Relaxed surfaces of Nb3Ru4Zn (P4/mmm)

Miller indices refer to the conventional cell with roughly a = 4.5 Å, c = 6.3 Å. A slab's termination, or an adsorbate's site, needn't be the most stable one. Unless it was free, the lattice is the bulk crystal's, which may come from another functional.

A (001) slab (6 Nb, 8 Ru and 2 Zn atoms), relaxed in RPBE with the first 10 atoms held:
16
Lattice="4.4549 0 0 0 4.4549 0 0 0 25.8106" pbc="T T F"
Zn 2.227 2.227 6.025
Nb 0 0 6.253
Ru 2.227 0 7.583
Ru 0 2.227 7.583
Nb 0 0 9.289
Nb 2.227 2.227 9.289
Ru 2.227 0 10.873
Ru 0 2.227 10.873
Nb 0 0 12.437
Zn 2.227 2.227 12.437
Ru 2.227 0 13.981
Ru 0 2.227 13.981
Nb 2.227 2.227 15.599
Nb 0 0 15.669
Ru 2.227 0 16.937
Ru 0 2.227 16.937

A (001) slab with CO added as an adsorbate (1 C, 12 Nb, 1 O, 16 Ru and 4 Zn atoms), relaxed in RPBE with the first 20 atoms held:
34
Lattice="4.4549 4.4549 0 -4.4549 4.4549 0 0 0 25.8106" pbc="T T F"
Zn -2.227 2.227 6.025
Zn 2.227 2.227 6.025
Nb 0 0 6.253
Nb 0 4.455 6.253
Ru 0 2.227 7.583
Ru -2.227 4.455 7.583
Ru 2.227 4.455 7.583
Ru 0 6.682 7.583
Nb 0 0 9.289
Nb -2.227 2.227 9.289
Nb 2.227 2.227 9.289
Nb 0 4.455 9.289
Ru 0 2.227 10.873
Ru -2.227 4.455 10.873
Ru 2.227 4.455 10.873
Ru 0 6.682 10.873
Nb 0 0 12.437
Zn -2.227 2.227 12.437
Zn 2.227 2.227 12.437
Nb 0 4.455 12.437
Ru 0 2.228 14.01
Ru -2.228 4.455 13.985
Ru 2.227 4.455 13.985
Ru 0 6.683 13.986
Nb -2.213 6.683 15.594
Nb 2.213 6.683 15.594
Nb 0 4.46 15.675
Nb 0 8.906 15.675
Ru -2.228 4.456 16.945
Ru 2.227 4.456 16.945
Ru -0.001 2.229 17.046
Ru 0 6.683 16.952
C -0.005 2.236 18.959
O -0.009 2.241 20.124

A (001) slab with CO added as an adsorbate (1 C, 12 Nb, 1 O, 16 Ru and 4 Zn atoms), relaxed in RPBE with the first 20 atoms held:
34
Lattice="4.4549 4.4549 0 -4.4549 4.4549 0 0 0 25.8106" pbc="T T F"
Ru 0 2.227 6.354
Ru -2.227 4.455 6.354
Ru 2.227 4.455 6.354
Ru 0 6.682 6.354
Nb 0 0 7.625
Nb 0 4.455 7.625
Nb -2.227 2.227 7.696
Nb 2.227 2.227 7.696
Ru 0 2.227 9.31
Ru -2.227 4.455 9.31
Ru 2.227 4.455 9.31
Ru 0 6.682 9.31
Nb 0 0 10.873
Zn -2.227 2.227 10.873
Zn 2.227 2.227 10.873
Nb 0 4.455 10.873
Ru 0 2.227 12.437
Ru -2.227 4.455 12.437
Ru 2.227 4.455 12.437
Ru 0 6.682 12.437
Nb -2.195 2.231 14.023
Nb 2.195 2.231 14.023
Nb 0 4.482 14.026
Nb 0 8.832 13.98
Ru 0 6.724 15.612
Ru 0 2.123 15.683
Ru -2.218 4.548 15.662
Ru 2.218 4.548 15.662
Nb 0 0.038 17.115
Nb 0 4.184 17.205
Zn -2.1 6.796 17.18
Zn 2.1 6.796 17.18
C 0 2.34 18.068
O 0 1.246 18.8

A (100) slab (9 Nb, 12 Ru and 3 Zn atoms), relaxed in r2SCAN with the first 8 atoms held:
24
Lattice="4.4088 0 0 0 6.2256 0 0 0 25.8019" pbc="T T F"
Nb 0 0 11.799
Ru 2.204 1.571 11.799
Nb 0 3.113 11.799
Ru 2.204 4.655 11.799
Nb 2.204 0 14.003
Ru 0 1.571 14.003
Zn 2.204 3.113 14.003
Ru 0 4.655 14.003
Nb 0 0 7.237
Nb 0 3.113 7.43
Ru 2.204 1.528 7.52
Ru 2.204 4.697 7.52
Nb 2.204 0 9.527
Ru 0 1.539 9.575
Zn 2.204 3.113 9.606
Ru 0 4.686 9.575
Ru 2.204 1.527 16.197
Nb 0 3.113 16.231
Ru 2.204 4.699 16.197
Nb 0 0 16.278
Ru 0 1.556 18.207
Ru 0 4.67 18.207
Nb 2.204 0 18.483
Zn 2.204 3.113 18.546

A (001) slab (6 Nb, 8 Ru and 2 Zn atoms), relaxed in r2SCAN with the first 8 atoms held:
16
Lattice="4.4088 0 0 0 4.4088 0 0 0 25.6894" pbc="T T F"
Nb 0 0 10.503
Nb 2.204 2.204 10.503
Ru 2.204 0 12.074
Ru 0 2.204 12.074
Nb 0 0 13.616
Zn 2.204 2.204 13.616
Ru 2.204 0 15.157
Ru 0 2.204 15.157
Zn 2.204 2.204 7.331
Nb 0 0 7.49
Ru 2.204 0 8.815
Ru 0 2.204 8.815
Nb 0 0 16.831
Nb 2.204 2.204 16.753
Ru 2.204 0 18.082
Ru 0 2.204 18.082

A (112) slab (15 Nb, 20 Ru and 5 Zn atoms), relaxed in r2SCAN:
40
Lattice="6.2349 0 0 0 8.8109 0 0 0 23.6116" pbc="T T F"
Nb 0 4.398 7.278
Zn 0 8.78 7.285
Nb 3.117 4.522 7.358
Ru 1.583 2.232 7.534
Ru 4.651 2.232 7.534
Nb 3.117 8.613 7.475
Ru 1.488 6.49 7.554
Ru 4.747 6.49 7.554
Nb 0 2.191 9.511
Nb 3.117 2.192 9.509
Ru 1.567 4.386 9.587
Ru 4.668 4.386 9.587
Nb 0 6.565 9.612
Ru 1.561 8.78 9.617
Ru 4.674 8.78 9.617
Zn 3.117 6.579 9.65
Ru 1.561 2.188 11.759
Ru 4.674 2.188 11.759
Zn 0 4.392 11.806
Nb 3.117 4.392 11.806
Nb 0 8.798 11.806
Nb 3.117 8.798 11.806
Ru 1.561 6.597 11.853
Ru 4.674 6.597 11.853
Ru 1.561 0.005 13.995
Ru 4.674 0.005 13.995
Nb 0 2.219 14
Zn 3.117 2.206 13.961
Ru 1.567 4.399 14.024
Ru 4.668 4.399 14.024
Nb 0 6.593 14.1
Nb 3.117 6.593 14.102
Nb 3.117 0.171 16.136
Ru 1.488 2.294 16.057
Ru 4.747 2.294 16.057
Ru 1.583 6.552 16.077
Ru 4.651 6.552 16.077
Zn 0 0.004 16.326
Nb 3.117 4.262 16.254
Nb 0 4.387 16.334

A (113) slab (36 Nb, 48 Ru and 12 Zn atoms), relaxed in r2SCAN:
96
Lattice="6.2349 0 0 0 22.47 0 0 0 25.1448" pbc="T T F"
Zn 0 21.737 7.5
Nb 3.117 21.683 7.608
Ru 1.553 12.824 7.893
Ru 4.682 12.824 7.893
Ru 1.584 1.321 8.031
Ru 4.651 1.321 8.031
Nb 3.117 14.826 8.091
Nb 0 3.494 8.216
Nb 0 14.865 8.231
Nb 3.117 3.565 8.322
Ru 1.604 16.792 8.813
Ru 4.631 16.792 8.813
Ru 1.484 5.446 8.917
Ru 4.751 5.446 8.917
Zn 3.117 18.957 8.923
Zn 0 7.688 8.977
Nb 0 18.892 9.03
Nb 3.117 7.521 9.126
Ru 1.585 9.786 9.637
Ru 4.65 9.786 9.637
Ru 1.561 21.102 9.569
Ru 4.673 21.102 9.569
Nb 0 11.973 9.71
Nb 3.117 12.061 9.753
Nb 0 0.886 9.988
Nb 3.117 0.871 10.033
Ru 1.558 14.232 10.326
Ru 4.676 14.232 10.326
Ru 1.567 3.005 10.488
Ru 4.668 3.005 10.488
Nb 3.117 16.379 10.806
Zn 0 16.404 10.852
Nb 0 5.129 10.972
Zn 3.117 5.133 10.99
Ru 1.547 18.615 11.237
Ru 4.688 18.615 11.237
Ru 1.563 7.296 11.321
Ru 4.672 7.296 11.321
Nb 0 9.473 11.64
Nb 3.117 9.488 11.591
Nb 0 20.749 11.713
Nb 3.117 20.722 11.751
Ru 1.551 11.679 11.984
Ru 4.684 11.679 11.984
Ru 1.557 0.42 12.17
Ru 4.678 0.42 12.17
Nb 0 13.794 12.447
Zn 3.117 13.813 12.488
Zn 0 2.581 12.657
Nb 3.117 2.6 12.698
Ru 1.56 15.974 12.975
Ru 4.675 15.974 12.975
Ru 1.566 4.715 13.161
Ru 4.669 4.715 13.161
Nb 0 18.142 13.393
Nb 3.117 18.115 13.432
Nb 3.117 6.921 13.505
Nb 0 6.906 13.554
Ru 1.554 9.098 13.824
Ru 4.681 9.098 13.824
Ru 1.571 20.249 13.908
Ru 4.664 20.249 13.908
Zn 0 11.261 14.155
Nb 3.117 11.265 14.173
Nb 0 0.015 14.339
Zn 3.117 22.461 14.293
Ru 1.551 13.389 14.656
Ru 4.684 13.389 14.656
Ru 1.559 2.162 14.818
Ru 4.676 2.162 14.818
Nb 0 15.523 15.112
Nb 3.117 15.508 15.157
Nb 0 4.333 15.392
Nb 3.117 4.421 15.434
Ru 1.532 6.608 15.508
Ru 4.703 6.608 15.508
Ru 1.556 17.762 15.576
Ru 4.679 17.762 15.576
Nb 0 8.874 16.019
Nb 3.117 19.972 16.115
Zn 3.117 8.706 16.168
Ru 1.633 10.948 16.227
Ru 4.602 10.948 16.227
Zn 0 19.907 16.221
Ru 1.514 22.072 16.331
Ru 4.721 22.072 16.331
Nb 0 12.829 16.823
Nb 3.117 1.529 16.914
Nb 3.117 12.9 16.929
Nb 0 1.568 17.054
Ru 1.534 15.073 17.114
Ru 4.701 15.073 17.114
Ru 1.565 3.57 17.252
Ru 4.67 3.57 17.252
Nb 0 17.181 17.536
Zn 3.117 17.127 17.645

A (312) slab (27 Nb, 36 Ru and 9 Zn atoms), relaxed in r2SCAN:
72
Lattice="8.8109 0 0 -0.0132 10.7938 0 0 0 24.971" pbc="T T F"
Nb 2.162 10.738 7.364
Nb 6.431 5.237 7.479
Zn 6.621 10.732 7.489
Ru 2.153 2.74 7.591
Nb 2.316 5.382 7.564
Ru 2.174 8.261 7.6
Ru 6.657 2.648 7.652
Ru 6.698 8.013 7.677
Nb 8.805 3.54 8.439
Nb 4.412 8.958 8.52
Zn 4.396 3.525 8.585
Ru 0.015 6.091 8.588
Nb 0.015 8.991 8.629
Ru 4.32 0.75 8.718
Ru 0.133 0.756 8.671
Ru 4.388 6.237 8.706
Nb 2.193 1.799 9.881
Nb 6.652 1.798 9.92
Ru 6.562 4.525 9.915
Nb 6.619 7.213 9.901
Ru 2.246 4.51 9.967
Zn 2.174 7.193 9.978
Ru 2.225 9.883 9.978
Ru 6.587 9.931 10.013
Nb 4.41 0.013 11.149
Zn 0.026 0.007 11.224
Ru 0.012 2.743 11.154
Nb 4.416 5.416 11.241
Nb 8.8 5.394 11.159
Ru 4.419 8.116 11.18
Ru 8.779 8.089 11.222
Ru 4.413 2.71 11.263
Ru 2.237 0.917 12.485
Ru 6.608 0.908 12.499
Nb 2.206 3.604 12.486
Zn 6.612 3.604 12.486
Ru 2.175 6.292 12.486
Ru 6.615 6.3 12.472
Nb 2.199 9.001 12.486
Nb 6.605 9.001 12.486
Nb 8.807 1.793 13.73
Ru -0.001 4.499 13.708
Zn 4.386 7.201 13.747
Ru 4.43 9.914 13.749
Nb 4.423 1.814 13.812
Ru 4.401 4.466 13.817
Nb 0.003 7.195 13.822
Ru 8.791 9.886 13.791
Zn 2.238 0.015 14.993
Ru 2.166 2.699 15.004
Ru 2.174 8.119 14.993
Ru 6.623 8.071 14.958
Ru 6.661 2.684 15.056
Nb 2.219 5.409 15.09
Nb 6.571 5.41 15.051
Nb 6.591 10.789 15.07
Ru 0.024 0.971 16.265
Ru 0.092 6.459 16.253
Ru 4.279 6.452 16.3
Nb 4.384 9.011 16.342
Ru 4.397 1.117 16.383
Zn 0.016 3.684 16.386
Nb 4.418 3.669 16.532
Nb 8.798 9.045 16.451
Ru 6.566 4.56 17.319
Ru 6.512 9.99 17.294
Nb 2.096 1.827 17.407
Ru 2.259 4.469 17.38
Ru 2.225 9.742 17.371
Nb 6.792 1.971 17.492
Zn 6.589 7.27 17.482
Nb 2.237 7.264 17.607

A (111) slab (24 Nb, 32 Ru and 8 Zn atoms), relaxed in r2SCAN:
64
Lattice="6.2349 0 0 0 13.925 0 0 0 25.93" pbc="T T F"
Zn 0 1.24 7.477
Nb 3.117 1.078 7.659
Ru 1.58 6.101 8.324
Ru 4.654 6.101 8.324
Ru 1.475 13.157 8.279
Ru 4.76 13.157 8.279
Nb 3.117 4.239 8.604
Nb 0 4.223 8.702
Nb 0 11.045 8.662
Nb 3.117 11.211 8.684
Ru 1.566 2.099 9.451
Ru 4.669 2.099 9.451
Ru 1.584 9.147 9.542
Ru 4.651 9.147 9.542
Nb 3.117 6.979 10.142
Zn 0 7.05 10.196
Nb 0 13.891 10.22
Zn 3.117 13.917 10.258
Ru 1.569 11.806 10.847
Ru 4.666 11.806 10.847
Ru 1.536 4.836 10.865
Ru 4.699 4.836 10.865
Nb 3.117 2.815 11.506
Nb 0 9.72 11.521
Nb 3.117 9.719 11.506
Nb 0 2.77 11.564
Ru 1.566 0.706 12.314
Ru 4.669 0.706 12.314
Ru 1.558 7.638 12.32
Ru 4.677 7.638 12.32
Nb 0 5.572 12.961
Zn 3.117 5.556 12.968
Zn 0 12.523 12.962
Nb 3.117 12.507 12.969
Ru 1.552 3.448 13.616
Ru 4.683 3.448 13.616
Ru 1.559 10.441 13.61
Ru 4.676 10.441 13.61
Nb 0 1.339 14.424
Nb 3.117 1.385 14.366
Nb 0 8.36 14.424
Nb 3.117 8.359 14.409
Ru 1.549 6.273 15.083
Ru 4.686 6.273 15.083
Ru 1.582 13.244 15.066
Ru 4.653 13.244 15.066
Zn 0 4.162 15.672
Nb 3.117 4.188 15.71
Zn 3.117 11.029 15.734
Nb 0 11.1 15.788
Ru 1.534 8.932 16.388
Ru 4.701 8.932 16.388
Ru 1.551 2.055 16.479
Ru 4.683 2.055 16.479
Nb 0 6.868 17.246
Nb 3.117 13.856 17.228
Nb 3.117 7.034 17.268
Nb 0 13.84 17.326
Ru 1.537 11.978 17.606
Ru 4.698 11.978 17.606
Ru 1.643 4.922 17.651
Ru 4.592 4.922 17.651
Nb 0 3.076 18.271
Zn 3.117 2.914 18.453

A (102) slab (15 Nb, 20 Ru and 5 Zn atoms), relaxed in r2SCAN with the first 16 atoms held:
40
Lattice="4.4088 0 0 0 10.7938 0 0 0 26.2467" pbc="T T F"
Ru 0 2.696 11.228
Nb 0 5.386 11.216
Ru 0 8.076 11.204
Nb 0 10.783 11.216
Ru 2.204 0.895 12.5
Zn 2.204 3.585 12.488
Ru 2.204 6.275 12.476
Nb 2.204 8.982 12.488
Ru 0 4.475 13.747
Nb 0 1.785 13.759
Nb 0 7.181 13.759
Ru 0 9.888 13.771
Ru 2.204 2.674 15.019
Nb 2.204 5.381 15.03
Ru 2.204 8.088 15.042
Zn 2.204 10.778 15.03
Zn 2.204 10.781 7.519
Ru 2.204 2.826 7.606
Nb 2.204 5.537 7.552
Ru 2.204 8.156 7.599
Nb 0 3.587 8.519
Nb 0 8.971 8.506
Ru 0 6.191 8.719
Ru 0 0.811 8.843
Nb 2.204 1.809 9.896
Ru 2.204 4.494 9.945
Zn 2.204 7.186 9.981
Ru 2.204 9.853 10.037
Ru 0 0.882 16.316
Nb 0 3.61 16.342
Ru 0 6.294 16.32
Nb 0 9.01 16.336
Nb 2.204 1.832 17.642
Ru 2.204 4.631 17.588
Ru 2.204 10.012 17.643
Zn 2.204 7.294 17.746
Ru 0 2.707 18.611
Nb 0 5.648 18.679
Ru 0 8.384 18.656
Nb 0 0.043 18.83

A (201) slab (30 Nb, 40 Ru and 10 Zn atoms), relaxed in r2SCAN:
80
Lattice="8.8175 0 0 0 13.2087 0 0 0 25.1698" pbc="T T F"
Nb 0.019 5.921 7.422
Nb 2.201 12.695 7.543
Ru 1.945 7.297 8.093
Ru 6.9 7.277 8.106
Ru 0.097 0.731 8.153
Ru 4.312 0.715 8.176
Zn 2.179 2.336 8.347
Zn 6.65 2.245 8.488
Nb 0.016 8.808 8.545
Nb 4.394 8.729 8.615
Ru 2.242 10.409 8.941
Ru 0.001 3.827 9.042
Ru 6.578 10.175 9.08
Ru 4.42 3.589 9.187
Nb 4.532 11.726 9.22
Nb 8.677 11.755 9.245
Nb 2.254 5.118 9.338
Nb 6.559 5.116 9.338
Ru 2.199 0.024 10.007
Ru 0.014 6.59 10.041
Ru 4.387 6.601 9.983
Ru 6.619 13.18 10.017
Nb 4.421 1.418 10.529
Nb 8.802 1.435 10.498
Zn 6.621 8.035 10.604
Zn 2.187 8.09 10.574
Ru 4.388 9.522 11.011
Ru 0.013 9.555 11.047
Ru 2.163 2.924 11.086
Ru 6.653 2.947 11.098
Nb 4.41 4.373 11.509
Nb 8.813 4.387 11.492
Nb 2.204 11.03 11.473
Nb 6.603 11 11.516
Ru 2.212 5.823 12.008
Ru 6.608 5.82 12.02
Ru 0.011 12.417 12.02
Ru 4.396 12.402 12.005
Zn 2.204 0.741 12.615
Zn 6.612 0.713 12.555
Nb 0 7.339 12.609
Nb 4.409 7.324 12.561
Ru 2.2 8.842 13.15
Ru 4.42 2.246 13.15
Ru 8.805 2.261 13.164
Ru 6.621 8.839 13.162
Nb 6.613 3.632 13.697
Nb 2.194 3.663 13.654
Nb 0.001 10.29 13.66
Nb 4.405 10.276 13.677
Ru 4.422 5.108 14.123
Ru 2.244 11.716 14.071
Ru 6.571 11.739 14.084
Ru 8.797 5.141 14.159
Nb 0.012 0.036 14.64
Zn 2.212 6.628 14.566
Zn 6.596 6.573 14.596
Nb 4.393 0.019 14.672
Ru 4.422 8.073 15.129
Ru 6.608 1.43 15.163
Ru 2.21 1.482 15.153
Ru 8.795 8.062 15.187
Nb 2.15 9.547 15.832
Nb 6.663 9.545 15.832
Nb 0.123 2.937 15.95
Nb 4.268 2.907 15.925
Ru 0.011 11.074 15.982
Ru 2.169 4.487 16.089
Ru 4.409 10.836 16.128
Ru 6.651 4.254 16.228
Nb 4.425 5.855 16.624
Nb 8.803 5.934 16.555
Zn 2.241 12.418 16.681
Zn 6.587 12.327 16.823
Ru 4.506 0.723 17.017
Ru 8.721 0.739 16.994
Ru 2.491 7.386 17.064
Ru 6.354 7.365 17.077
Nb 6.609 1.967 17.627
Nb 4.428 8.741 17.748

A (103) slab (18 Nb, 24 Ru and 6 Zn atoms), relaxed in r2SCAN with the first 18 atoms held:
48
Lattice="4.4088 0 0 0 14.6182 0 0 0 26.072" pbc="T T F"
Ru 2.204 8.623 11.145
Ru 0 1.326 11.172
Nb 0 3.977 11.628
Nb 2.204 11.286 11.628
Ru 0 6.628 12.084
Ru 2.204 13.95 12.11
Zn 2.204 1.983 12.567
Nb 0 9.292 12.567
Ru 2.204 4.634 13.023
Ru 0 11.955 13.049
Nb 2.204 7.297 13.505
Nb 0 14.606 13.505
Ru 0 2.639 13.962
Ru 2.204 9.961 13.988
Nb 0 5.303 14.444
Zn 2.204 12.612 14.444
Ru 2.204 0.645 14.9
Ru 0 7.966 14.927
Ru 2.204 2.096 7.652
Nb 2.204 4.72 8.036
Nb 0 11.787 8.006
Ru 2.204 7.26 8.536
Ru 0 14.334 8.524
Nb 0 2.621 8.683
Zn 2.204 9.84 8.704
Ru 2.204 12.436 9.216
Ru 0 5.186 9.314
Nb 0 7.955 9.564
Nb 2.204 0.635 9.708
Ru 2.204 3.282 10.23
Ru 0 10.602 10.212
Zn 2.204 5.947 10.735
Nb 0 13.268 10.684
Nb 2.204 3.303 15.394
Nb 0 10.647 15.401
Ru 2.204 6.053 15.842
Ru 0 13.282 15.869
Nb 0 1.389 16.448
Zn 2.204 8.646 16.488
Ru 0 4.175 16.679
Ru 2.204 11.371 16.873
Nb 0 6.856 17.192
Nb 2.204 13.935 17.32
Ru 2.204 2.067 17.516
Ru 0 9.526 17.523
Zn 2.204 4.669 18.033
Nb 0 11.911 18.195
Ru 0 14.45 18.446
